Relaxed structures from a DFT study of Ti(NMe2)4 adsorbed on AlN(0001), with NH2 on three in four of the top Al atoms and NH3 on the rest

They can include metastable forms and reference structures, such as a clean host or a free molecule. Learned potentials proposed many of the starting structures, and made any amorphous part.

A slab (Al48C8H60N64Ti), relaxed in r2SCAN+rVV10 with the first 57 atoms held:
181
Lattice="10.7517 0 0 -5.3759 9.3113 0 0 0 36" pbc="T T F"
H 1.787 0.009 5
H -0.886 1.552 5
H 1.786 3.095 5
H 7.163 3.113 5
H 4.49 4.656 5
H 1.787 6.216 5
H 7.163 6.199 5
H -0.885 7.759 5
H 1.787 9.303 5
N 7.169 0.002 6.022
N 4.48 1.552 6.023
N 9.854 1.552 6.022
N 1.793 3.106 6.022
N 7.169 3.103 6.022
N -0.896 4.656 6.023
N 4.478 4.656 6.022
N -3.583 6.209 6.023
N 1.793 6.206 6.022
N -0.897 7.76 6.023
N 4.48 7.759 6.023
N -3.583 9.31 6.023
Al 3.621 0.063 6.587
Al 0.896 1.552 6.617
Al 6.199 1.552 6.587
Al 3.62 3.041 6.587
Al -1.755 3.167 6.587
Al 0.823 4.656 6.587
Al 6.272 4.656 6.617
Al -1.755 6.144 6.587
Al 3.62 6.271 6.587
Al 0.896 7.76 6.617
Al 6.199 7.759 6.587
Al 3.621 9.248 6.587
N 3.584 0 8.482
N 8.96 0 8.482
N 0.896 1.552 8.482
N 6.272 1.552 8.482
N -1.792 3.104 8.482
N 3.584 3.104 8.482
N 0.896 4.656 8.482
N 6.272 4.656 8.482
N -1.792 6.207 8.482
N 3.584 6.207 8.482
N -4.48 7.759 8.482
N 0.896 7.759 8.482
Al 1.792 0 9.07
Al 7.168 0 9.07
Al -0.896 1.552 9.07
Al 4.48 1.552 9.07
Al 1.792 3.104 9.07
Al 7.168 3.104 9.07
Al -0.896 4.656 9.07
Al 4.48 4.656 9.07
Al -3.584 6.207 9.07
Al 1.792 6.207 9.07
Al -0.896 7.759 9.07
Al 4.48 7.759 9.07
N 1.791 0.007 10.946
N 7.162 6.202 10.945
N -0.889 7.757 10.945
N -0.893 1.549 10.951
N 4.481 1.554 10.957
N 1.787 3.103 10.95
N 7.168 3.109 10.952
N -0.894 4.655 10.958
N 4.483 4.652 10.951
N 1.794 6.213 10.951
N 4.478 7.759 10.958
N 1.788 9.31 10.952
Al 8.953 0.004 11.567
Al 0.895 1.554 11.58
Al 6.278 1.556 11.568
Al 3.576 3.107 11.565
Al 8.96 3.097 11.566
Al 0.904 4.662 11.566
Al 6.27 4.655 11.584
Al -1.798 6.213 11.552
Al 3.585 6.199 11.567
Al -4.473 7.761 11.552
Al 0.898 7.76 11.583
Al -1.791 9.305 11.552
N -1.784 3.097 13.45
N 3.564 3.099 13.449
N -1.804 6.214 13.427
N -4.469 7.766 13.426
N -1.787 9.3 13.426
N 0.894 1.553 13.458
N 6.275 1.565 13.453
N 0.904 4.675 13.451
N 6.268 4.656 13.464
N 3.597 6.194 13.451
N 0.898 7.76 13.462
N 3.572 9.309 13.453
Al 4.475 1.547 13.971
Al -0.899 4.667 13.963
Al 4.49 7.758 13.966
Al 1.802 0.004 14.054
Al 7.155 0.006 14.092
Al 9.858 1.54 14.089
Al 1.77 3.107 14.082
Al 7.179 3.115 14.09
Al 4.48 4.63 14.089
Al 1.811 6.225 14.086
Al 7.16 6.213 14.065
Al -0.896 7.751 14.065
N 1.879 0.091 15.913
N 7.007 0.06 15.937
N 9.898 1.397 15.934
N 4.416 1.477 15.903
N 1.587 3.176 15.927
N 7.307 3.219 15.935
N 4.556 4.465 15.928
N -0.923 4.747 15.891
N 7.054 6.23 15.93
N 1.956 6.365 15.927
N -0.849 7.642 15.928
N 4.584 7.761 15.897
H 1.044 0.582 16.228
H 5.205 0.901 16.222
H 3.514 1.027 16.169
H -0.134 4.191 16.238
H -1.812 4.348 16.217
H 7.104 5.259 16.24
H -0.857 5.748 16.172
H 5.412 7.197 16.18
H -0.024 8.151 16.243
H 4.699 8.736 16.204
H 4.497 2.428 16.274
H 1.865 4.054 16.343
H 3.71 7.374 16.265
H 7.186 0.924 16.426
H 9.074 1.112 16.442
H 7.975 2.635 16.415
H 5.157 5.095 16.444
H 2.615 5.766 16.405
H -2.913 6.671 16.397
H -1.617 8.11 16.396
H -3.55 8.505 16.381
H -0.332 2.086 16.463
H 1.915 2.429 16.527
H 6.451 3.291 16.468
H 3.762 4.241 16.51
H 1.137 6.48 16.509
H 1.976 8.583 16.47
H 4.247 6.164 18.235
H 3.008 0.244 18.303
H 0.768 4.128 18.267
H 0.563 0.594 18.416
H 5.645 4.127 18.473
H 0.14 5.712 18.759
H -0.839 4.25 18.993
C 0.188 4.648 19.042
H 2.683 6.235 19.073
C 3.717 5.896 19.162
C 3.072 0.687 19.306
C 0.708 1.053 19.404
H 4.058 1.149 19.405
C 5.145 4.005 19.446
N 3.776 4.473 19.412
N 2.018 1.654 19.527
H -0.075 1.801 19.551
H 5.195 2.947 19.716
H 4.196 6.472 19.971
H -2.357 9.174 20.036
H 0.56 0.259 20.154
Ti 2.374 3.41 20.22
H 5.741 4.561 20.188
N 0.788 4.447 20.34
H -0.001 6.163 21.277
C 0.065 5.073 21.416
H -0.965 4.694 21.485
N 2.956 3.107 22.013
H 3.858 4.998 22.131
H 2.188 1.171 22.221
H 0.565 4.878 22.365
C 3.708 4.105 22.742
C 2.748 1.909 22.795
H 4.697 3.727 23.042
H 3.704 1.456 23.101
H 2.187 2.125 23.716
H 3.186 4.409 23.662

A slab (Al48C8H60N64Ti), relaxed in r2SCAN+rVV10 with the first 57 atoms held:
181
Lattice="10.7517 0 0 -5.3759 9.3113 0 0 0 36" pbc="T T F"
H 1.787 0.009 5
H -0.886 1.552 5
H 1.786 3.095 5
H 7.163 3.113 5
H 4.49 4.656 5
H 1.787 6.216 5
H 7.163 6.199 5
H -0.885 7.759 5
H 1.787 9.303 5
N 7.169 0.002 6.022
N 4.48 1.552 6.023
N 9.854 1.552 6.022
N 1.793 3.106 6.022
N 7.169 3.103 6.022
N -0.896 4.656 6.023
N 4.478 4.656 6.022
N -3.583 6.209 6.023
N 1.793 6.206 6.022
N -0.897 7.76 6.023
N 4.48 7.759 6.023
N -3.583 9.31 6.023
Al 3.621 0.063 6.587
Al 0.896 1.552 6.617
Al 6.199 1.552 6.587
Al 3.62 3.041 6.587
Al -1.755 3.167 6.587
Al 0.823 4.656 6.587
Al 6.272 4.656 6.617
Al -1.755 6.144 6.587
Al 3.62 6.271 6.587
Al 0.896 7.76 6.617
Al 6.199 7.759 6.587
Al 3.621 9.248 6.587
N 3.584 0 8.482
N 8.96 0 8.482
N 0.896 1.552 8.482
N 6.272 1.552 8.482
N -1.792 3.104 8.482
N 3.584 3.104 8.482
N 0.896 4.656 8.482
N 6.272 4.656 8.482
N -1.792 6.207 8.482
N 3.584 6.207 8.482
N -4.48 7.759 8.482
N 0.896 7.759 8.482
Al 1.792 0 9.07
Al 7.168 0 9.07
Al -0.896 1.552 9.07
Al 4.48 1.552 9.07
Al 1.792 3.104 9.07
Al 7.168 3.104 9.07
Al -0.896 4.656 9.07
Al 4.48 4.656 9.07
Al -3.584 6.207 9.07
Al 1.792 6.207 9.07
Al -0.896 7.759 9.07
Al 4.48 7.759 9.07
N 1.791 0.007 10.946
N 7.163 6.202 10.945
N -0.889 7.756 10.945
N -0.892 1.549 10.952
N 4.481 1.555 10.958
N 1.787 3.103 10.951
N 7.169 3.108 10.953
N -0.894 4.654 10.958
N 4.484 4.651 10.951
N 1.794 6.212 10.951
N 4.478 7.759 10.957
N 1.788 9.31 10.951
Al -4.473 7.761 11.55
Al 8.953 0.004 11.567
Al 0.895 1.555 11.583
Al 6.278 1.556 11.568
Al 3.575 3.107 11.568
Al 8.961 3.097 11.567
Al 0.903 4.66 11.568
Al 6.271 4.654 11.584
Al -1.797 6.211 11.555
Al 3.586 6.198 11.564
Al 0.898 7.76 11.582
Al -1.791 9.304 11.551
N -1.804 6.211 13.431
N 3.599 6.193 13.447
N -4.469 7.765 13.423
N -1.787 9.298 13.425
N 0.896 1.555 13.462
N 6.274 1.563 13.453
N -1.781 3.096 13.452
N 3.563 3.099 13.453
N 0.903 4.673 13.453
N 6.269 4.654 13.463
N 0.898 7.76 13.46
N 3.572 9.309 13.452
Al 4.473 1.544 13.97
Al -0.897 4.665 13.974
Al 4.491 7.758 13.963
Al 1.802 0.001 14.051
Al 7.154 0.004 14.092
Al 9.858 1.538 14.09
Al 1.769 3.111 14.095
Al 7.181 3.113 14.085
Al 4.483 4.633 14.087
Al 1.812 6.224 14.078
Al 7.159 6.213 14.066
Al -0.896 7.75 14.063
N 1.863 0.087 15.909
N 7 0.065 15.937
N 9.888 1.387 15.936
N 4.403 1.48 15.901
N 1.581 3.155 15.94
N 7.289 3.227 15.928
N 4.531 4.459 15.932
N -0.934 4.747 15.907
N 7.041 6.233 15.93
N 1.938 6.379 15.916
N -0.855 7.647 15.926
N 4.569 7.749 15.893
H 1.008 0.556 16.205
H 5.192 0.914 16.234
H 3.503 1.031 16.173
H -1.831 4.354 16.218
H 7.069 5.263 16.244
H -0.867 5.749 16.184
H 5.401 7.191 16.179
H 3.693 7.343 16.238
H -0.044 8.178 16.244
H 4.666 8.72 16.213
H 4.475 2.437 16.26
H -0.154 4.192 16.273
H 7.163 0.939 16.414
H 9.05 1.116 16.429
H 7.93 2.643 16.444
H 6.42 3.334 16.434
H 1.802 4.005 16.44
H 3.676 4.248 16.429
H 2.515 5.732 16.434
H 1.096 6.555 16.449
H -2.924 6.661 16.404
H -1.636 8.102 16.386
H -3.557 8.5 16.377
H -0.352 2.084 16.463
H 1.887 2.377 16.511
H 5.061 5.122 16.483
H 1.982 8.603 16.483
H 5.128 3.319 18.249
H 3.29 0.004 18.307
H 1.06 0.996 18.306
H 3.293 6.715 18.291
H 0.995 5.749 18.485
H 6.456 2.334 18.889
H 6.564 4.109 18.904
C 5.878 3.26 19.05
H 4.641 5.881 19.088
C 3.592 6.165 19.194
C 3.476 0.463 19.288
C 1.287 1.433 19.287
H 4.544 0.669 19.375
H 0.714 2.36 19.378
N 2.758 5.001 19.405
C 1.355 5.356 19.448
N 2.704 1.677 19.452
H 0.737 4.49 19.701
H 3.518 6.878 20.033
H 0.909 0.733 20.051
H -2.163 9.023 20.05
Ti 3.349 3.329 20.187
H 1.159 6.131 20.206
N 5.24 3.286 20.345
H 6.771 2.312 21.417
C 6.164 3.23 21.447
H 6.863 4.079 21.43
N 2.669 3.342 21.971
H 2.332 1.283 22.134
H 2.863 5.426 22.133
H 5.621 3.25 22.391
C 2.223 2.193 22.724
C 2.523 4.571 22.721
H 1.167 2.288 23.019
H 1.475 4.75 23.006
H 2.805 2.072 23.65
H 3.111 4.545 23.65

A slab (Al48C8H60N64Ti), relaxed in r2SCAN+rVV10 with the first 57 atoms held:
181
Lattice="10.7517 0 0 -5.3759 9.3113 0 0 0 36" pbc="T T F"
H 1.787 0.009 5
H -0.886 1.552 5
H 1.786 3.095 5
H 7.163 3.113 5
H 4.49 4.656 5
H 1.787 6.216 5
H 7.163 6.199 5
H -0.885 7.759 5
H 1.787 9.303 5
N 7.169 0.002 6.022
N 4.48 1.552 6.023
N 9.854 1.552 6.022
N 1.793 3.106 6.022
N 7.169 3.103 6.022
N -0.896 4.656 6.023
N 4.478 4.656 6.022
N -3.583 6.209 6.023
N 1.793 6.206 6.022
N -0.897 7.76 6.023
N 4.48 7.759 6.023
N -3.583 9.31 6.023
Al 3.621 0.063 6.587
Al 0.896 1.552 6.617
Al 6.199 1.552 6.587
Al 3.62 3.041 6.587
Al -1.755 3.167 6.587
Al 0.823 4.656 6.587
Al 6.272 4.656 6.617
Al -1.755 6.144 6.587
Al 3.62 6.271 6.587
Al 0.896 7.76 6.617
Al 6.199 7.759 6.587
Al 3.621 9.248 6.587
N 3.584 0 8.482
N 8.96 0 8.482
N 0.896 1.552 8.482
N 6.272 1.552 8.482
N -1.792 3.104 8.482
N 3.584 3.104 8.482
N 0.896 4.656 8.482
N 6.272 4.656 8.482
N -1.792 6.207 8.482
N 3.584 6.207 8.482
N -4.48 7.759 8.482
N 0.896 7.759 8.482
Al 1.792 0 9.07
Al 7.168 0 9.07
Al -0.896 1.552 9.07
Al 4.48 1.552 9.07
Al 1.792 3.104 9.07
Al 7.168 3.104 9.07
Al -0.896 4.656 9.07
Al 4.48 4.656 9.07
Al -3.584 6.207 9.07
Al 1.792 6.207 9.07
Al -0.896 7.759 9.07
Al 4.48 7.759 9.07
N 1.79 0.007 10.946
N 7.162 6.202 10.946
N -0.89 7.756 10.945
N 7.164 -0.001 10.951
N -0.893 1.549 10.952
N 4.48 1.554 10.958
N 1.787 3.103 10.951
N 7.168 3.109 10.952
N -0.895 4.654 10.957
N 4.484 4.651 10.95
N 1.794 6.213 10.951
N 4.478 7.759 10.957
Al 8.954 0.003 11.567
Al 0.895 1.554 11.583
Al 6.278 1.556 11.567
Al 3.576 3.108 11.567
Al 8.96 3.096 11.567
Al 0.902 4.661 11.565
Al 6.27 4.654 11.585
Al -1.799 6.211 11.553
Al 3.587 6.198 11.565
Al -4.474 7.762 11.553
Al 0.897 7.76 11.579
Al -1.793 9.304 11.552
N 0.901 4.675 13.448
N -1.805 6.21 13.428
N 3.6 6.192 13.449
N -4.47 7.767 13.428
N -1.79 9.298 13.427
N 0.896 1.554 13.463
N 6.274 1.564 13.452
N -1.783 3.095 13.452
N 3.564 3.101 13.451
N 6.268 4.654 13.466
N 0.896 7.761 13.456
N 3.572 9.306 13.452
Al 4.472 1.546 13.968
Al -0.899 4.664 13.97
Al 4.49 7.756 13.971
Al 1.801 0.003 14.061
Al 7.154 0.003 14.087
Al 9.858 1.537 14.09
Al 1.768 3.114 14.084
Al 7.18 3.113 14.09
Al 4.483 4.631 14.094
Al 1.81 6.227 14.073
Al 7.159 6.213 14.066
Al -0.897 7.748 14.06
N 1.87 0.093 15.923
N 7 0.06 15.933
N 9.892 1.384 15.936
N 4.415 1.465 15.896
N 1.583 3.146 15.927
N 7.293 3.223 15.934
N 4.536 4.454 15.938
N -0.929 4.742 15.902
N 7.044 6.231 15.93
N 1.954 6.377 15.911
N -0.848 7.635 15.921
N 4.575 7.745 15.904
H 1.007 0.543 16.228
H 5.207 0.885 16.202
H 3.518 1.016 16.178
H -1.825 4.35 16.216
H 7.075 5.261 16.242
H -0.861 5.745 16.177
H 5.411 7.19 16.182
H -0.026 8.151 16.233
H 4.674 8.718 16.22
H 4.503 2.406 16.286
H -0.15 4.186 16.268
H 3.701 7.34 16.257
H 7.178 0.934 16.405
H 9.057 1.117 16.435
H 7.942 2.645 16.446
H 1.826 3.977 16.448
H 2.554 5.714 16.381
H -2.92 6.66 16.401
H -1.617 8.093 16.396
H -3.52 8.51 16.4
H -0.342 2.082 16.456
H 1.912 2.346 16.453
H 6.43 3.335 16.452
H 3.707 4.188 16.452
H 5.069 5.104 16.501
H 1.123 6.52 16.469
H 1.988 8.597 16.474
H 5.953 1.918 18.203
H 0.904 5.33 18.235
H 1.285 1.558 18.329
H -0.714 9.177 18.301
H 3.358 5.91 18.421
H 0.672 0.063 19.037
H -0.335 1.528 19.041
C 0.695 1.157 19.163
C 5.56 2.191 19.193
H 5.523 3.283 19.241
H 0.292 3.967 19.185
C 0.998 4.799 19.193
C 4.289 0.169 19.29
N 4.26 1.608 19.43
N 2.347 4.328 19.417
C 3.302 5.415 19.402
H -2.084 9.057 19.422
H 4.306 5.061 19.65
H 6.3 1.849 19.935
H 0.679 5.508 19.976
H -0.42 9.017 20.035
H 3.038 6.193 20.138
Ti 2.818 2.623 20.2
N 1.269 1.552 20.429
C 0.553 1.048 21.571
H -0.492 1.394 21.576
H -4.848 9.259 21.579
N 3.437 3.039 21.958
H 4.91 1.557 22.085
H 2.075 4.624 22.154
H 1.031 1.386 22.491
C 4.49 2.366 22.683
C 2.862 4.124 22.723
H 5.305 3.058 22.947
H 3.619 4.877 22.992
H 4.117 1.936 23.624
H 2.42 3.76 23.663

A slab (Al48C8H60N64Ti), relaxed in r2SCAN+rVV10 with the first 57 atoms held:
181
Lattice="10.7517 0 0 -5.3759 9.3113 0 0 0 36" pbc="T T F"
H 1.787 0.009 5
H -0.886 1.552 5
H 1.786 3.095 5
H 7.163 3.113 5
H 4.49 4.656 5
H 1.787 6.216 5
H 7.163 6.199 5
H -0.885 7.759 5
H 1.787 9.303 5
N 7.169 0.002 6.022
N 4.48 1.552 6.023
N 9.854 1.552 6.022
N 1.793 3.106 6.022
N 7.169 3.103 6.022
N -0.896 4.656 6.023
N 4.478 4.656 6.022
N -3.583 6.209 6.023
N 1.793 6.206 6.022
N -0.897 7.76 6.023
N 4.48 7.759 6.023
N -3.583 9.31 6.023
Al 3.621 0.063 6.587
Al 0.896 1.552 6.617
Al 6.199 1.552 6.587
Al 3.62 3.041 6.587
Al -1.755 3.167 6.587
Al 0.823 4.656 6.587
Al 6.272 4.656 6.617
Al -1.755 6.144 6.587
Al 3.62 6.271 6.587
Al 0.896 7.76 6.617
Al 6.199 7.759 6.587
Al 3.621 9.248 6.587
N 3.584 0 8.482
N 8.96 0 8.482
N 0.896 1.552 8.482
N 6.272 1.552 8.482
N -1.792 3.104 8.482
N 3.584 3.104 8.482
N 0.896 4.656 8.482
N 6.272 4.656 8.482
N -1.792 6.207 8.482
N 3.584 6.207 8.482
N -4.48 7.759 8.482
N 0.896 7.759 8.482
Al 1.792 0 9.07
Al 7.168 0 9.07
Al -0.896 1.552 9.07
Al 4.48 1.552 9.07
Al 1.792 3.104 9.07
Al 7.168 3.104 9.07
Al -0.896 4.656 9.07
Al 4.48 4.656 9.07
Al -3.584 6.207 9.07
Al 1.792 6.207 9.07
Al -0.896 7.759 9.07
Al 4.48 7.759 9.07
N 1.79 0.007 10.946
N 1.786 3.103 10.95
N 7.162 6.203 10.945
N -0.889 7.757 10.946
N -0.893 1.548 10.952
N 4.481 1.553 10.957
N 7.168 3.108 10.952
N -0.895 4.654 10.958
N 4.483 4.652 10.951
N 1.793 6.213 10.95
N 4.478 7.759 10.958
N 1.787 9.31 10.952
Al 8.953 0.003 11.568
Al 0.895 1.554 11.583
Al 6.278 1.556 11.568
Al 3.575 3.106 11.564
Al 8.96 3.096 11.567
Al 0.904 4.661 11.565
Al 6.271 4.654 11.582
Al -1.798 6.211 11.553
Al 3.584 6.199 11.567
Al -4.474 7.762 11.554
Al 0.898 7.759 11.583
Al -1.793 9.305 11.552
N 3.564 3.098 13.447
N 0.904 4.675 13.449
N -1.804 6.211 13.428
N -4.471 7.766 13.429
N -1.792 9.299 13.426
N 0.896 1.555 13.462
N 6.274 1.563 13.453
N -1.783 3.095 13.451
N 6.271 4.655 13.46
N 3.595 6.194 13.451
N 0.897 7.759 13.463
N 3.571 9.307 13.453
Al 4.472 1.545 13.969
Al -0.895 4.663 13.965
Al 4.488 7.757 13.972
Al 1.799 0.004 14.062
Al 7.154 0.005 14.092
Al 9.858 1.538 14.089
Al 1.77 3.115 14.086
Al 7.178 3.113 14.089
Al 4.484 4.631 14.078
Al 1.809 6.224 14.09
Al 7.16 6.212 14.066
Al -0.898 7.751 14.059
N 1.866 0.088 15.925
N 7.002 0.053 15.937
N 9.889 1.385 15.933
N 4.42 1.47 15.902
N 1.596 3.136 15.928
N 7.301 3.216 15.934
N 4.542 4.444 15.916
N -0.931 4.755 15.892
N 7.044 6.227 15.93
N 1.935 6.363 15.935
N -0.866 7.649 15.921
N 4.568 7.741 15.905
H 1.01 0.549 16.233
H 5.216 0.9 16.215
H 3.524 1.02 16.181
H -1.828 4.358 16.2
H 7.078 5.257 16.244
H -0.881 5.762 16.157
H 5.403 7.183 16.183
H -0.038 8.151 16.241
H 4.671 8.712 16.225
H 4.501 2.425 16.264
H -0.158 4.22 16.296
H 3.696 7.337 16.262
H 7.186 0.914 16.43
H 9.057 1.109 16.432
H 1.918 2.328 16.445
H 7.969 2.638 16.422
H 3.69 4.229 16.416
H 2.536 5.714 16.423
H -2.924 6.661 16.403
H -1.632 8.127 16.38
H -3.54 8.5 16.392
H -0.354 2.091 16.452
H 6.448 3.302 16.471
H 1.811 3.959 16.473
H 5.089 5.09 16.469
H 1.099 6.492 16.491
H 1.97 8.572 16.465
H 0.964 2.099 18.304
H 4.002 5.83 18.335
H -0.838 6.392 18.286
H 4.648 3.463 18.372
H -2.139 4.258 18.363
H 1.758 0.655 18.944
H -0.012 0.81 19.015
C 0.935 1.364 19.12
H 3.667 2.307 19.298
C 4.051 3.329 19.287
C -1.644 4.016 19.315
C 3.462 5.645 19.276
C -0.472 6.104 19.282
H 2.644 6.368 19.328
H -1.534 2.931 19.378
N 2.967 4.288 19.358
N -0.36 4.669 19.435
H 0.497 6.591 19.428
H -1.168 6.531 20.023
H 4.748 3.437 20.136
H -2.334 4.332 20.115
H 4.162 5.874 20.096
Ti 1.245 3.899 20.165
N 1.039 2.03 20.399
H 1.79 0.395 21.496
H 0.031 0.58 21.547
C 0.979 1.138 21.526
N 1.359 4.627 21.927
H 3.431 4.325 22.066
H -0.681 5.06 22.12
H 1.065 1.703 22.454
C 2.603 4.717 22.659
C 0.244 5.138 22.692
H 2.84 5.758 22.928
H 0.392 6.195 22.965
H 2.558 4.144 23.598
H 0.113 4.58 23.631
